Relaxed structures: Pnnm OsSb2(010) on P63/mmc MoSe2(0001)

1 cell of OsSb2(010) on 2 of MoSe2(0001), with [001] along [11-20]; the film is strained by +2.6% and −3.6% in the plane and +1.2% along its normal. The learned potential PET-MAD placed the film on the substrate, for up to three pairs of terminations. DFT then relaxed up to 6 Å on each side of the interface, with the rest of the substrate held and the rest of the film rigid, and the same atoms of each slab alone.

The interface (8 Mo, 7 Os, 14 Sb and 16 Se atoms), relaxed in r2SCAN+rVV10:
45
Lattice="3.31 0 0 0 5.733 0 0 0 64" pbc="T T F"
Se 1.66 0.955 7.753
Se 0.005 3.822 7.753
Mo 0.003 1.91 9.407
Mo 1.658 4.777 9.407
Se 1.657 0.954 11.056
Se 0.002 3.821 11.056
Se 0 1.911 14.341
Se 1.655 4.777 14.341
Mo 1.655 0.956 16
Mo 0 3.822 16
Se 0 1.911 17.66
Se 1.655 4.777 17.66
Se 1.655 0.956 20.904
Se 0 3.822 20.904
Mo 0 1.911 22.563
Mo 1.655 4.777 22.563
Se 1.655 0.956 24.222
Se 0 3.822 24.222
Se 3.303 1.974 27.4
Se 1.648 4.825 27.414
Mo 1.648 1.016 29.049
Mo 3.303 3.875 29.076
Se 3.303 1.955 30.712
Se 1.648 4.852 30.721
Sb 1.639 3.096 33.761
Os 3.294 4.817 34.948
Sb 1.639 0.977 35.767
Sb 3.294 3.851 37.264
Os 1.639 2.026 38.205
Sb 3.294 0.207 39.177
Sb 1.639 3.079 40.625
Os 3.292 4.908 41.598
Sb 1.637 1.003 42.567
Sb 3.292 3.863 44.015
Os 1.639 2.036 44.989
Sb 3.294 0.207 45.962
Sb 1.639 3.079 47.41
Os 3.292 4.908 48.383
Sb 1.637 1.003 49.352
Sb 3.292 3.863 50.8
Os 1.637 2.05 51.777
Sb 3.294 0.218 52.718
Sb 1.64 3.059 54.273
Os 3.289 4.996 55.043
Sb 1.646 0.972 56.341

The strained slab of Pnnm OsSb2(010) alone (7 Os and 14 Sb atoms), relaxed in r2SCAN+rVV10:
21
Lattice="3.31 0 0 0 5.733 0 0 0 35.84" pbc="T T F"
Sb 1.642 3.186 6.66
Os 3.297 4.902 7.878
Sb 1.642 1.076 8.678
Sb 3.296 3.933 10.189
Os 1.641 2.108 11.134
Sb 3.297 0.288 12.108
Sb 1.641 3.16 13.555
Os 3.295 4.989 14.528
Sb 1.64 1.084 15.497
Sb 3.295 3.944 16.945
Os 1.641 2.116 17.919
Sb 3.297 0.288 18.893
Sb 1.641 3.16 20.34
Os 3.295 4.989 21.313
Sb 1.64 1.084 22.282
Sb 3.295 3.944 23.73
Os 1.639 2.131 24.707
Sb 3.297 0.299 25.648
Sb 1.643 3.14 27.204
Os 3.291 5.077 27.974
Sb 1.649 1.053 29.271
